Relaxed structures from a DFT study of the aqueous equilibrium C6H6O7²⁻ ⇌ C6H5O7³⁻ + H⁺; ligand, in any protonation state: citrate

They can include metastable forms and fragments. Learned potentials proposed many of the starting structures.

A dissolved species (6 C, 5 H and 7 O atoms, charge -3, singlet), relaxed in B3LYP-D4 in a continuum of water:
18
pbc="F F F"
O -0.107 -1.359 0.923
C 0.339 -0.237 0.164
C -0.733 0.119 -0.884
C -1.008 -1 -1.895
O -0.896 -2.199 -1.485
O -1.361 -0.678 -3.06
C 0.616 0.924 1.145
C -0.62 1.402 1.921
O -0.883 0.838 3.022
O -1.307 2.336 1.414
C 1.702 -0.55 -0.548
O 2.058 0.245 -1.461
O 2.365 -1.543 -0.152
H -1.684 0.309 -0.358
H -0.469 1.041 -1.416
H 1.027 1.765 0.571
H 1.38 0.581 1.86
H -0.422 -1.995 0.238

A dissolved species (6 C, 5 H and 7 O atoms, charge -3, singlet), relaxed in B3LYP-D4 in a continuum of water:
18
pbc="F F F"
O 1.427 -0.119 0.8
C 0.287 -0.268 -0.051
C 0.484 0.567 -1.348
C 0.633 2.075 -1.11
O -0.405 2.793 -1.21
O 1.783 2.52 -0.829
C -0.961 0.177 0.716
C -1.264 -0.582 2.016
O -1.861 0.07 2.924
O -0.946 -1.799 2.103
C 0.215 -1.758 -0.506
O 1.226 -2.465 -0.231
O -0.792 -2.132 -1.156
H 1.389 0.193 -1.851
H -0.379 0.391 -2.004
H -0.877 1.247 0.953
H -1.844 0.072 0.064
H 1.885 -0.982 0.722

A dissolved species (6 C, 5 H and 7 O atoms, charge -3, singlet), relaxed in B3LYP-D4 in a continuum of water:
18
pbc="F F F"
O -1.637 1.028 -0.279
C -0.372 0.543 0.185
C 0.627 0.55 -0.987
C 0.177 -0.242 -2.222
O -1.056 -0.194 -2.536
O 1.048 -0.864 -2.882
C -0.595 -0.883 0.768
C 0.634 -1.533 1.417
O 0.764 -1.42 2.67
O 1.444 -2.149 0.666
C 0.107 1.476 1.338
O 1.349 1.599 1.509
O -0.782 2.015 2.049
H 1.606 0.183 -0.661
H 0.764 1.595 -1.316
H -0.948 -1.526 -0.053
H -1.398 -0.803 1.513
H -1.731 0.623 -1.179

A dissolved species with 12 outer waters (6 C, 29 H and 19 O atoms, charge -3, singlet), relaxed in B3LYP-D4 in a continuum of water:
54
pbc="F F F"
O 1.359 -0.059 0.899
C 0.159 0.172 0.171
C 0.421 1.319 -0.831
C 0.894 2.606 -0.161
O 0.016 3.423 0.246
O 2.138 2.792 -0.038
C -0.985 0.494 1.149
C -1.324 -0.671 2.074
O -2.495 -0.735 2.548
O -0.412 -1.508 2.341
C -0.211 -1.08 -0.684
O 0.723 -1.874 -1.005
O -1.41 -1.216 -1.027
H 1.188 0.984 -1.542
H -0.509 1.516 -1.381
H -0.677 1.337 1.788
H -1.886 0.81 0.612
H 1.111 -0.727 1.573
O -1.259 -5.391 -2.678
H -0.677 -5.692 -3.392
H -0.647 -5.132 -1.944
O 3.393 1.762 -3.875
H 3.64 1.571 -2.934
H 4.231 1.979 -4.31
O 3.388 -1.481 -1.05
H 3.623 -1.913 -1.884
H 2.4 -1.576 -0.984
O -3.079 -2.672 4.367
H -2.843 -1.969 3.707
H -3.614 -2.214 5.031
O -2.629 3.353 -0.368
H -2.746 4.15 -0.904
H -1.66 3.334 -0.16
O -2.152 -2.748 -3.192
H -1.842 -2.249 -2.398
H -1.855 -3.671 -3.041
O 0.382 5.806 1.473
H 0.088 6.476 0.837
H 0.254 4.937 1.006
O 3.989 1.225 -1.26
H 3.754 0.274 -1.149
H 3.29 1.734 -0.778
O 3.109 5.059 1.176
H 2.797 4.232 0.735
H 2.265 5.516 1.369
O -4.412 1.119 2.023
H -5.167 0.814 2.546
H -3.701 0.45 2.196
O 0.291 -4.487 -0.616
H 1.168 -4.889 -0.518
H 0.463 -3.527 -0.819
O -0.988 -4.189 1.901
H -0.542 -4.328 1.039
H -0.813 -3.245 2.115

A dissolved species with 12 outer waters (6 C, 29 H and 19 O atoms, charge -3, singlet), relaxed in B3LYP-D4 in a continuum of water:
54
pbc="F F F"
O 1.24 0.07 0.009
C 0.141 -0.061 -0.893
C 0.338 0.9 -2.1
C 0.564 2.35 -1.683
O -0.445 3.1 -1.545
O 1.756 2.732 -1.488
C -1.153 0.252 -0.139
C -1.448 -0.647 1.056
O -2.052 -0.119 2.039
O -1.11 -1.862 1.009
C 0.159 -1.497 -1.488
O 1.21 -2.17 -1.266
O -0.811 -1.852 -2.194
H 1.211 0.557 -2.671
H -0.55 0.84 -2.741
H -1.134 1.295 0.198
H -2.004 0.159 -0.832
H 1.812 -0.704 -0.165
O -0.854 -4.373 -3.293
H -0.878 -3.462 -2.909
H 0.035 -4.684 -3.023
O 2.383 -3.285 1.079
H 1.86 -2.928 1.832
H 1.956 -2.896 0.29
O 3.897 1.074 -1.75
H 3.596 0.192 -1.484
H 3.091 1.642 -1.654
O -0.188 5.65 -0.548
H -0.322 4.738 -0.906
H 0.789 5.711 -0.514
O -2.605 2.536 2.208
H -2.4 1.569 2.131
H -2.957 2.641 3.104
O 0.737 -2.208 3.091
H 1.008 -1.262 3.095
H -0.016 -2.211 2.461
O -2.585 -3.668 2.526
H -2.784 -3.06 3.268
H -2.058 -3.087 1.931
O -2.997 2.458 -2.208
H -3.309 3.251 -2.667
H -2.055 2.658 -1.974
O 2.612 5.162 -0.663
H 3.039 5.572 -1.43
H 2.289 4.28 -0.992
O 1.307 0.51 2.725
H 2.212 0.808 2.898
H 1.254 0.418 1.744
O 1.786 -4.631 -2.27
H 1.871 -5.204 -1.493
H 1.571 -3.736 -1.9
O -2.797 -1.441 4.273
H -3.693 -1.125 4.462
H -2.52 -0.952 3.452

A dissolved species with 12 outer waters (6 C, 29 H and 19 O atoms, charge -3, singlet), relaxed in B3LYP-D4 in a continuum of water:
54
pbc="F F F"
O 1.709 0.846 0.444
C 0.86 0.362 -0.593
C 1.214 1.064 -1.938
C 1.005 2.574 -1.885
O -0.097 3.041 -2.276
O 1.955 3.287 -1.426
C -0.593 0.631 -0.198
C -1.19 -0.204 0.931
O -2.411 0.015 1.191
O -0.49 -1.056 1.542
C 1.16 -1.144 -0.812
O 2.249 -1.571 -0.346
O 0.338 -1.821 -1.489
H 2.267 0.848 -2.163
H 0.584 0.638 -2.73
H -0.686 1.687 0.097
H -1.248 0.51 -1.071
H 2.432 0.196 0.53
O -0.842 5.5 -1.299
H -0.584 4.636 -1.707
H -0.168 5.607 -0.599
O -1.081 -3.739 1.632
H -0.918 -2.767 1.636
H -0.771 -4.038 0.747
O -0.066 -4.408 -0.871
H 0.088 -3.475 -1.181
H -0.634 -4.818 -1.541
O -3.722 -4.037 2.122
H -3.798 -4.683 2.84
H -2.748 -3.986 1.924
O 4.397 2.386 -0.692
H 4.997 2.999 -1.14
H 3.489 2.674 -0.973
O -2.016 -1.342 -2.785
H -1.95 -1.949 -3.536
H -1.16 -1.451 -2.304
O 1.099 2.89 2.251
H 1.203 3.698 1.704
H 1.298 2.156 1.633
O 1.372 5.091 0.478
H 2.125 5.688 0.603
H 1.632 4.49 -0.271
O 2.752 -4.286 -0.44
H 1.846 -4.61 -0.604
H 2.625 -3.308 -0.425
O -3.893 -1.363 3.045
H -3.878 -2.3 2.755
H -3.314 -0.894 2.396
O -3.869 1.835 -0.197
H -3.325 1.171 0.302
H -4.752 1.773 0.195
O 1.99 -1.765 2.54
H 2.419 -1.837 1.67
H 1.1 -1.439 2.283
